Relaxed surfaces of ReW5Si12 (Cmme)

Miller indices refer to the conventional cell with roughly a = 4.5 Å, b = 7.8 Å, c = 27.2 Å. A slab's termination, or an adsorbate's site, needn't be the most stable one. Unless it was free, the lattice is the bulk crystal's, which may come from another functional.

A (001) slab (2 Re, 24 Si and 10 W atoms), relaxed in r2SCAN:
36
Lattice="4.5065 0 0 -2.2247 3.9191 0 0 0 39.7179" pbc="T T F"
Si 3.912 0.346 7.315
Si 1.736 1.613 7.315
Re -0.542 2.939 7.553
Si 0.571 2.291 9.622
Si -1.655 3.587 9.622
W 2.824 0.98 9.663
Si 3.939 0.331 11.901
Si 1.709 1.629 11.901
W -0.542 2.939 11.92
W 2.824 0.98 14.187
Si 0.572 2.291 14.174
Si -1.656 3.588 14.174
Si 3.938 0.331 16.448
Si 1.71 1.628 16.448
W -0.542 2.939 16.455
W 2.824 0.98 18.724
Si 0.572 2.291 18.722
Si -1.656 3.588 18.722
Si 3.937 0.331 20.996
Si 1.71 1.628 20.996
W -0.542 2.939 20.994
W 2.824 0.98 23.263
Si 0.572 2.291 23.269
Si -1.656 3.588 23.269
Si 3.938 0.331 25.544
Si 1.71 1.628 25.544
W -0.542 2.939 25.531
W 2.824 0.98 27.798
Si 0.573 2.29 27.817
Si -1.657 3.588 27.817
Si 3.937 0.332 30.096
Si 1.711 1.628 30.096
W -0.542 2.939 30.054
Re 2.824 0.98 32.165
Si 0.546 2.306 32.403
Si -1.63 3.573 32.403

A (001) slab with H added as an adsorbate (1 H, 6 Re, 72 Si and 30 W atoms), relaxed in r2SCAN with the first 90 atoms held:
109
Lattice="-6.7312 3.9191 0 -0.0571 -7.8382 0 0 0 39.7179" pbc="T T F"
Si -2.877 -3.573 6.065
Si -5.053 -2.306 6.065
Si -0.546 -2.306 6.065
Si -5.101 0.346 6.065
Si -0.595 0.346 6.065
Si -2.771 1.613 6.065
Re -0.599 -4.899 6.303
Re -2.824 -0.98 6.303
Re -5.048 2.939 6.303
Si -1.712 -4.251 8.372
W -3.965 -2.939 8.413
Si -6.217 -1.628 8.372
Si -1.711 -1.628 8.372
Si -3.937 -0.332 8.372
W -6.189 0.98 8.413
W -1.683 0.98 8.413
Si -3.935 2.291 8.372
Si -6.161 3.587 8.372
W -0.599 -4.899 10.67
Si -2.85 -3.588 10.651
Si -5.08 -2.29 10.651
Si -0.573 -2.29 10.651
W -2.824 -0.98 10.67
Si -5.074 0.331 10.651
Si -0.568 0.331 10.651
Si -2.798 1.629 10.651
W -5.048 2.939 10.67
Si -1.713 -4.25 12.924
W -3.965 -2.939 12.937
Si -6.216 -1.628 12.924
Si -1.71 -1.628 12.924
Si -3.938 -0.331 12.924
W -6.189 0.98 12.937
W -1.683 0.98 12.937
Si -3.934 2.291 12.924
Si -6.163 3.588 12.924
W -0.599 -4.899 15.205
Si -2.851 -3.588 15.198
Si -5.079 -2.291 15.198
Si -0.572 -2.291 15.198
W -2.824 -0.98 15.205
Si -5.075 0.331 15.198
Si -0.569 0.331 15.198
Si -2.797 1.628 15.198
W -5.048 2.939 15.205
Si -1.713 -4.25 17.472
W -3.965 -2.939 17.474
Si -6.216 -1.628 17.472
Si -1.71 -1.628 17.472
Si -3.937 -0.331 17.472
W -6.189 0.98 17.474
W -1.683 0.98 17.474
Si -3.935 2.291 17.472
Si -6.162 3.588 17.472
W -0.599 -4.899 19.744
Si -2.851 -3.588 19.746
Si -5.078 -2.291 19.746
Si -0.572 -2.291 19.746
W -2.824 -0.98 19.744
Si -5.076 0.331 19.746
Si -0.569 0.331 19.746
Si -2.797 1.628 19.746
W -5.048 2.939 19.744
Si -1.713 -4.25 22.019
W -3.965 -2.939 22.013
Si -6.216 -1.628 22.019
Si -1.71 -1.628 22.019
Si -3.938 -0.331 22.019
W -6.189 0.98 22.013
W -1.683 0.98 22.013
Si -3.934 2.291 22.019
Si -6.162 3.588 22.019
W -0.599 -4.899 24.281
Si -2.85 -3.588 24.294
Si -5.079 -2.291 24.294
Si -0.572 -2.291 24.294
W -2.824 -0.98 24.281
Si -5.075 0.331 24.294
Si -0.569 0.331 24.294
Si -2.797 1.628 24.294
W -5.048 2.939 24.281
W -3.965 -2.939 26.548
W -6.189 0.98 26.548
W -1.683 0.98 26.548
Si -1.714 -4.25 26.567
Si -6.215 -1.629 26.567
Si -1.709 -1.629 26.567
Si -3.939 -0.331 26.567
Si -3.933 2.29 26.567
Si -6.163 3.588 26.567
Si -0.627 -7.505 28.847
Si -2.852 -6.21 28.847
W -0.589 -4.882 28.814
Si -2.853 -3.589 28.847
Si -5.078 -2.294 28.847
Si -0.584 -2.285 28.845
W -2.824 -0.98 28.799
Si -5.064 0.324 28.845
W -5.059 2.921 28.814
Re -1.733 -6.847 30.916
Re -3.972 -2.951 30.916
Re -6.19 0.979 30.977
Si -1.746 -1.608 31.146
Si -3.902 -0.352 31.146
Si -4.007 -5.524 31.151
Si -6.191 -4.252 31.151
Si -1.698 -4.275 31.151
Si -6.245 -1.627 31.151
H -6.189 0.98 32.664

A (001) slab with Cl added as an adsorbate (1 Cl, 6 Re, 72 Si and 30 W atoms), relaxed in r2SCAN with the first 90 atoms held:
109
Lattice="-6.7312 3.9191 0 -0.0571 -7.8382 0 0 0 39.7179" pbc="T T F"
Si -2.877 -3.573 6.065
Si -5.053 -2.306 6.065
Si -0.546 -2.306 6.065
Si -5.101 0.346 6.065
Si -0.595 0.346 6.065
Si -2.771 1.613 6.065
Re -0.599 -4.899 6.303
Re -2.824 -0.98 6.303
Re -5.048 2.939 6.303
Si -1.712 -4.251 8.372
W -3.965 -2.939 8.413
Si -6.217 -1.628 8.372
Si -1.711 -1.628 8.372
Si -3.937 -0.332 8.372
W -6.189 0.98 8.413
W -1.683 0.98 8.413
Si -3.935 2.291 8.372
Si -6.161 3.587 8.372
W -0.599 -4.899 10.67
Si -2.85 -3.588 10.651
Si -5.08 -2.29 10.651
Si -0.573 -2.29 10.651
W -2.824 -0.98 10.67
Si -5.074 0.331 10.651
Si -0.568 0.331 10.651
Si -2.798 1.629 10.651
W -5.048 2.939 10.67
Si -1.713 -4.25 12.924
W -3.965 -2.939 12.937
Si -6.216 -1.628 12.924
Si -1.71 -1.628 12.924
Si -3.938 -0.331 12.924
W -6.189 0.98 12.937
W -1.683 0.98 12.937
Si -3.934 2.291 12.924
Si -6.163 3.588 12.924
W -0.599 -4.899 15.205
Si -2.851 -3.588 15.198
Si -5.079 -2.291 15.198
Si -0.572 -2.291 15.198
W -2.824 -0.98 15.205
Si -5.075 0.331 15.198
Si -0.569 0.331 15.198
Si -2.797 1.628 15.198
W -5.048 2.939 15.205
Si -1.713 -4.25 17.472
W -3.965 -2.939 17.474
Si -6.216 -1.628 17.472
Si -1.71 -1.628 17.472
Si -3.937 -0.331 17.472
W -6.189 0.98 17.474
W -1.683 0.98 17.474
Si -3.935 2.291 17.472
Si -6.162 3.588 17.472
W -0.599 -4.899 19.744
Si -2.851 -3.588 19.746
Si -5.078 -2.291 19.746
Si -0.572 -2.291 19.746
W -2.824 -0.98 19.744
Si -5.076 0.331 19.746
Si -0.569 0.331 19.746
Si -2.797 1.628 19.746
W -5.048 2.939 19.744
Si -1.713 -4.25 22.019
W -3.965 -2.939 22.013
Si -6.216 -1.628 22.019
Si -1.71 -1.628 22.019
Si -3.938 -0.331 22.019
W -6.189 0.98 22.013
W -1.683 0.98 22.013
Si -3.934 2.291 22.019
Si -6.162 3.588 22.019
W -0.599 -4.899 24.281
Si -2.85 -3.588 24.294
Si -5.079 -2.291 24.294
Si -0.572 -2.291 24.294
W -2.824 -0.98 24.281
Si -5.075 0.331 24.294
Si -0.569 0.331 24.294
Si -2.797 1.628 24.294
W -5.048 2.939 24.281
W -3.965 -2.939 26.548
W -6.189 0.98 26.548
W -1.683 0.98 26.548
Si -1.714 -4.25 26.567
Si -6.215 -1.629 26.567
Si -1.709 -1.629 26.567
Si -3.939 -0.331 26.567
Si -3.933 2.29 26.567
Si -6.163 3.588 26.567
W -5.096 -4.881 28.808
W -0.599 -4.899 28.808
Si -0.57 -2.29 28.841
W -2.834 -0.997 28.808
Si -5.077 0.333 28.842
Si -0.571 0.331 28.842
Si -2.796 1.626 28.841
Si -2.848 -3.59 28.856
Si -5.083 -2.288 28.854
Re -6.182 0.996 30.91
Re -1.693 0.965 30.91
Re -3.967 -2.938 30.985
Si -1.67 -4.275 31.146
Si -6.262 -1.602 31.143
Si -1.721 -1.595 31.134
Si -3.905 -0.322 31.136
Si -3.969 2.284 31.134
Si -6.154 3.555 31.136
Cl -3.965 -2.948 33.443

A (001) slab with Cl added as an adsorbate (1 Cl, 6 Re, 72 Si and 30 W atoms), relaxed in r2SCAN with the first 90 atoms held:
109
Lattice="-6.7312 3.9191 0 -0.0571 -7.8382 0 0 0 39.7179" pbc="T T F"
Si -2.877 -3.573 6.065
Si -5.053 -2.306 6.065
Si -0.546 -2.306 6.065
Si -5.101 0.346 6.065
Si -0.595 0.346 6.065
Si -2.771 1.613 6.065
Re -0.599 -4.899 6.303
Re -2.824 -0.98 6.303
Re -5.048 2.939 6.303
Si -1.712 -4.251 8.372
W -3.965 -2.939 8.413
Si -6.217 -1.628 8.372
Si -1.711 -1.628 8.372
Si -3.937 -0.332 8.372
W -6.189 0.98 8.413
W -1.683 0.98 8.413
Si -3.935 2.291 8.372
Si -6.161 3.587 8.372
W -0.599 -4.899 10.67
Si -2.85 -3.588 10.651
Si -5.08 -2.29 10.651
Si -0.573 -2.29 10.651
W -2.824 -0.98 10.67
Si -5.074 0.331 10.651
Si -0.568 0.331 10.651
Si -2.798 1.629 10.651
W -5.048 2.939 10.67
Si -1.713 -4.25 12.924
W -3.965 -2.939 12.937
Si -6.216 -1.628 12.924
Si -1.71 -1.628 12.924
Si -3.938 -0.331 12.924
W -6.189 0.98 12.937
W -1.683 0.98 12.937
Si -3.934 2.291 12.924
Si -6.163 3.588 12.924
W -0.599 -4.899 15.205
Si -2.851 -3.588 15.198
Si -5.079 -2.291 15.198
Si -0.572 -2.291 15.198
W -2.824 -0.98 15.205
Si -5.075 0.331 15.198
Si -0.569 0.331 15.198
Si -2.797 1.628 15.198
W -5.048 2.939 15.205
Si -1.713 -4.25 17.472
W -3.965 -2.939 17.474
Si -6.216 -1.628 17.472
Si -1.71 -1.628 17.472
Si -3.937 -0.331 17.472
W -6.189 0.98 17.474
W -1.683 0.98 17.474
Si -3.935 2.291 17.472
Si -6.162 3.588 17.472
W -0.599 -4.899 19.744
Si -2.851 -3.588 19.746
Si -5.078 -2.291 19.746
Si -0.572 -2.291 19.746
W -2.824 -0.98 19.744
Si -5.076 0.331 19.746
Si -0.569 0.331 19.746
Si -2.797 1.628 19.746
W -5.048 2.939 19.744
Si -1.713 -4.25 22.019
W -3.965 -2.939 22.013
Si -6.216 -1.628 22.019
Si -1.71 -1.628 22.019
Si -3.938 -0.331 22.019
W -6.189 0.98 22.013
W -1.683 0.98 22.013
Si -3.934 2.291 22.019
Si -6.162 3.588 22.019
W -0.599 -4.899 24.281
Si -2.85 -3.588 24.294
Si -5.079 -2.291 24.294
Si -0.572 -2.291 24.294
W -2.824 -0.98 24.281
Si -5.075 0.331 24.294
Si -0.569 0.331 24.294
Si -2.797 1.628 24.294
W -5.048 2.939 24.281
W -3.965 -2.939 26.548
W -6.189 0.98 26.548
W -1.683 0.98 26.548
Si -1.714 -4.25 26.567
Si -6.215 -1.629 26.567
Si -1.709 -1.629 26.567
Si -3.939 -0.331 26.567
Si -3.933 2.29 26.567
Si -6.163 3.588 26.567
W -0.596 -4.9 28.8
Si -2.849 -3.588 28.843
Si -5.079 -2.303 28.847
Si -0.562 -2.284 28.847
W -2.821 -0.982 28.8
Si -5.074 0.33 28.843
Si -2.799 1.629 28.843
W -5.036 2.932 28.796
Si -0.56 0.326 28.863
Re -3.962 -2.938 30.92
Re -6.189 0.977 30.92
Re -1.694 0.986 30.918
Si -1.69 -4.264 31.126
Si -6.236 -1.623 31.105
Si -1.724 -1.614 31.105
Si -3.914 -0.344 31.126
Si -3.988 2.322 31.148
Si -6.155 3.584 31.463
Cl -6.456 3.759 33.585

A (001) slab (6 Re, 72 Si and 30 W atoms), relaxed in HSE06+D4 with the first 90 atoms held:
108
Lattice="-6.7312 3.9191 0 -0.0571 -7.8382 0 0 0 39.7179" pbc="T T F"
Si -2.877 -3.573 6.065
Si -5.053 -2.306 6.065
Si -0.546 -2.306 6.065
Si -5.101 0.346 6.065
Si -0.595 0.346 6.065
Si -2.771 1.613 6.065
Re -0.599 -4.899 6.303
Re -2.824 -0.98 6.303
Re -5.048 2.939 6.303
Si -1.712 -4.251 8.372
W -3.965 -2.939 8.413
Si -6.217 -1.628 8.372
Si -1.711 -1.628 8.372
Si -3.937 -0.332 8.372
W -6.189 0.98 8.413
W -1.683 0.98 8.413
Si -3.935 2.291 8.372
Si -6.161 3.587 8.372
W -0.599 -4.899 10.67
Si -2.85 -3.588 10.651
Si -5.08 -2.29 10.651
Si -0.573 -2.29 10.651
W -2.824 -0.98 10.67
Si -5.074 0.331 10.651
Si -0.568 0.331 10.651
Si -2.798 1.629 10.651
W -5.048 2.939 10.67
Si -1.713 -4.25 12.924
W -3.965 -2.939 12.937
Si -6.216 -1.628 12.924
Si -1.71 -1.628 12.924
Si -3.938 -0.331 12.924
W -6.189 0.98 12.937
W -1.683 0.98 12.937
Si -3.934 2.291 12.924
Si -6.163 3.588 12.924
W -0.599 -4.899 15.205
Si -2.851 -3.588 15.198
Si -5.079 -2.291 15.198
Si -0.572 -2.291 15.198
W -2.824 -0.98 15.205
Si -5.075 0.331 15.198
Si -0.569 0.331 15.198
Si -2.797 1.628 15.198
W -5.048 2.939 15.205
Si -1.713 -4.25 17.472
W -3.965 -2.939 17.474
Si -6.216 -1.628 17.472
Si -1.71 -1.628 17.472
Si -3.937 -0.331 17.472
W -6.189 0.98 17.474
W -1.683 0.98 17.474
Si -3.935 2.291 17.472
Si -6.162 3.588 17.472
W -0.599 -4.899 19.744
Si -2.851 -3.588 19.746
Si -5.078 -2.291 19.746
Si -0.572 -2.291 19.746
W -2.824 -0.98 19.744
Si -5.076 0.331 19.746
Si -0.569 0.331 19.746
Si -2.797 1.628 19.746
W -5.048 2.939 19.744
Si -1.713 -4.25 22.019
W -3.965 -2.939 22.013
Si -6.216 -1.628 22.019
Si -1.71 -1.628 22.019
Si -3.938 -0.331 22.019
W -6.189 0.98 22.013
W -1.683 0.98 22.013
Si -3.934 2.291 22.019
Si -6.162 3.588 22.019
W -0.599 -4.899 24.281
Si -2.85 -3.588 24.294
Si -5.079 -2.291 24.294
Si -0.572 -2.291 24.294
W -2.824 -0.98 24.281
Si -5.075 0.331 24.294
Si -0.569 0.331 24.294
Si -2.797 1.628 24.294
W -5.048 2.939 24.281
W -3.965 -2.939 26.548
W -6.189 0.98 26.548
W -1.683 0.98 26.548
Si -1.714 -4.25 26.567
Si -6.215 -1.629 26.567
Si -1.709 -1.629 26.567
Si -3.939 -0.331 26.567
Si -3.933 2.29 26.567
Si -6.163 3.588 26.567
W -0.599 -4.899 28.771
Si -2.853 -3.586 28.813
Si -5.076 -2.292 28.813
Si -0.569 -2.292 28.813
W -2.824 -0.98 28.771
Si -5.078 0.333 28.813
Si -0.572 0.333 28.813
Si -2.794 1.627 28.813
W -5.048 2.939 28.771
Re -3.965 -2.939 30.863
Re -6.189 0.98 30.863
Re -1.683 0.98 30.863
Si -1.688 -4.265 31.094
Si -6.241 -1.614 31.094
Si -1.734 -1.614 31.094
Si -3.913 -0.346 31.094
Si -3.959 2.305 31.094
Si -6.138 3.574 31.094

A (001) slab with H added as an adsorbate (1 H, 6 Re, 72 Si and 30 W atoms), relaxed in HSE06+D4 with the first 90 atoms held:
109
Lattice="-6.7312 3.9191 0 -0.0571 -7.8382 0 0 0 39.7179" pbc="T T F"
Si -2.877 -3.573 6.065
Si -5.053 -2.306 6.065
Si -0.546 -2.306 6.065
Si -5.101 0.346 6.065
Si -0.595 0.346 6.065
Si -2.771 1.613 6.065
Re -0.599 -4.899 6.303
Re -2.824 -0.98 6.303
Re -5.048 2.939 6.303
Si -1.712 -4.251 8.372
W -3.965 -2.939 8.413
Si -6.217 -1.628 8.372
Si -1.711 -1.628 8.372
Si -3.937 -0.332 8.372
W -6.189 0.98 8.413
W -1.683 0.98 8.413
Si -3.935 2.291 8.372
Si -6.161 3.587 8.372
W -0.599 -4.899 10.67
Si -2.85 -3.588 10.651
Si -5.08 -2.29 10.651
Si -0.573 -2.29 10.651
W -2.824 -0.98 10.67
Si -5.074 0.331 10.651
Si -0.568 0.331 10.651
Si -2.798 1.629 10.651
W -5.048 2.939 10.67
Si -1.713 -4.25 12.924
W -3.965 -2.939 12.937
Si -6.216 -1.628 12.924
Si -1.71 -1.628 12.924
Si -3.938 -0.331 12.924
W -6.189 0.98 12.937
W -1.683 0.98 12.937
Si -3.934 2.291 12.924
Si -6.163 3.588 12.924
W -0.599 -4.899 15.205
Si -2.851 -3.588 15.198
Si -5.079 -2.291 15.198
Si -0.572 -2.291 15.198
W -2.824 -0.98 15.205
Si -5.075 0.331 15.198
Si -0.569 0.331 15.198
Si -2.797 1.628 15.198
W -5.048 2.939 15.205
Si -1.713 -4.25 17.472
W -3.965 -2.939 17.474
Si -6.216 -1.628 17.472
Si -1.71 -1.628 17.472
Si -3.937 -0.331 17.472
W -6.189 0.98 17.474
W -1.683 0.98 17.474
Si -3.935 2.291 17.472
Si -6.162 3.588 17.472
W -0.599 -4.899 19.744
Si -2.851 -3.588 19.746
Si -5.078 -2.291 19.746
Si -0.572 -2.291 19.746
W -2.824 -0.98 19.744
Si -5.076 0.331 19.746
Si -0.569 0.331 19.746
Si -2.797 1.628 19.746
W -5.048 2.939 19.744
Si -1.713 -4.25 22.019
W -3.965 -2.939 22.013
Si -6.216 -1.628 22.019
Si -1.71 -1.628 22.019
Si -3.938 -0.331 22.019
W -6.189 0.98 22.013
W -1.683 0.98 22.013
Si -3.934 2.291 22.019
Si -6.162 3.588 22.019
W -0.599 -4.899 24.281
Si -2.85 -3.588 24.294
Si -5.079 -2.291 24.294
Si -0.572 -2.291 24.294
W -2.824 -0.98 24.281
Si -5.075 0.331 24.294
Si -0.569 0.331 24.294
Si -2.797 1.628 24.294
W -5.048 2.939 24.281
W -3.965 -2.939 26.548
W -6.189 0.98 26.548
W -1.683 0.98 26.548
Si -1.714 -4.25 26.567
Si -6.215 -1.629 26.567
Si -1.709 -1.629 26.567
Si -3.939 -0.331 26.567
Si -3.933 2.29 26.567
Si -6.163 3.588 26.567
Si -0.629 -7.503 28.812
Si -2.849 -6.211 28.812
W -0.589 -4.882 28.781
Si -2.856 -3.588 28.813
Si -5.076 -2.295 28.813
Si -0.584 -2.285 28.806
W -2.824 -0.98 28.766
Si -5.064 0.324 28.806
W -5.059 2.922 28.781
Re -1.733 -6.847 30.864
Re -3.972 -2.952 30.864
Re -6.19 0.979 30.909
Si -4.007 -5.527 31.088
Si -6.194 -4.254 31.088
Si -1.698 -4.272 31.088
Si -6.242 -1.626 31.088
Si -1.743 -1.61 31.084
Si -3.905 -0.351 31.084
H -6.189 0.98 32.592

A (001) slab with Cl added as an adsorbate (1 Cl, 6 Re, 72 Si and 30 W atoms), relaxed in HSE06+D4 with the first 90 atoms held:
109
Lattice="-6.7312 3.9191 0 -0.0571 -7.8382 0 0 0 39.7179" pbc="T T F"
Si -2.877 -3.573 6.065
Si -5.053 -2.306 6.065
Si -0.546 -2.306 6.065
Si -5.101 0.346 6.065
Si -0.595 0.346 6.065
Si -2.771 1.613 6.065
Re -0.599 -4.899 6.303
Re -2.824 -0.98 6.303
Re -5.048 2.939 6.303
Si -1.712 -4.251 8.372
W -3.965 -2.939 8.413
Si -6.217 -1.628 8.372
Si -1.711 -1.628 8.372
Si -3.937 -0.332 8.372
W -6.189 0.98 8.413
W -1.683 0.98 8.413
Si -3.935 2.291 8.372
Si -6.161 3.587 8.372
W -0.599 -4.899 10.67
Si -2.85 -3.588 10.651
Si -5.08 -2.29 10.651
Si -0.573 -2.29 10.651
W -2.824 -0.98 10.67
Si -5.074 0.331 10.651
Si -0.568 0.331 10.651
Si -2.798 1.629 10.651
W -5.048 2.939 10.67
Si -1.713 -4.25 12.924
W -3.965 -2.939 12.937
Si -6.216 -1.628 12.924
Si -1.71 -1.628 12.924
Si -3.938 -0.331 12.924
W -6.189 0.98 12.937
W -1.683 0.98 12.937
Si -3.934 2.291 12.924
Si -6.163 3.588 12.924
W -0.599 -4.899 15.205
Si -2.851 -3.588 15.198
Si -5.079 -2.291 15.198
Si -0.572 -2.291 15.198
W -2.824 -0.98 15.205
Si -5.075 0.331 15.198
Si -0.569 0.331 15.198
Si -2.797 1.628 15.198
W -5.048 2.939 15.205
Si -1.713 -4.25 17.472
W -3.965 -2.939 17.474
Si -6.216 -1.628 17.472
Si -1.71 -1.628 17.472
Si -3.937 -0.331 17.472
W -6.189 0.98 17.474
W -1.683 0.98 17.474
Si -3.935 2.291 17.472
Si -6.162 3.588 17.472
W -0.599 -4.899 19.744
Si -2.851 -3.588 19.746
Si -5.078 -2.291 19.746
Si -0.572 -2.291 19.746
W -2.824 -0.98 19.744
Si -5.076 0.331 19.746
Si -0.569 0.331 19.746
Si -2.797 1.628 19.746
W -5.048 2.939 19.744
Si -1.713 -4.25 22.019
W -3.965 -2.939 22.013
Si -6.216 -1.628 22.019
Si -1.71 -1.628 22.019
Si -3.938 -0.331 22.019
W -6.189 0.98 22.013
W -1.683 0.98 22.013
Si -3.934 2.291 22.019
Si -6.162 3.588 22.019
W -0.599 -4.899 24.281
Si -2.85 -3.588 24.294
Si -5.079 -2.291 24.294
Si -0.572 -2.291 24.294
W -2.824 -0.98 24.281
Si -5.075 0.331 24.294
Si -0.569 0.331 24.294
Si -2.797 1.628 24.294
W -5.048 2.939 24.281
W -3.965 -2.939 26.548
W -6.189 0.98 26.548
W -1.683 0.98 26.548
Si -1.714 -4.25 26.567
Si -6.215 -1.629 26.567
Si -1.709 -1.629 26.567
Si -3.939 -0.331 26.567
Si -3.933 2.29 26.567
Si -6.163 3.588 26.567
W -5.095 -4.881 28.778
W -0.599 -4.899 28.774
Si -2.847 -3.591 28.815
Si -5.082 -2.289 28.816
Si -0.567 -2.293 28.81
W -2.835 -0.999 28.778
Si -5.079 0.335 28.81
Si -0.574 0.332 28.81
Si -2.793 1.624 28.81
Re -3.963 -2.941 30.919
Re -6.18 0.995 30.863
Re -1.693 0.963 30.863
Si -1.67 -4.277 31.086
Si -6.259 -1.605 31.086
Si -1.723 -1.598 31.078
Si -3.903 -0.329 31.079
Si -3.968 2.286 31.078
Si -6.149 3.555 31.079
Cl -3.964 -2.941 33.356
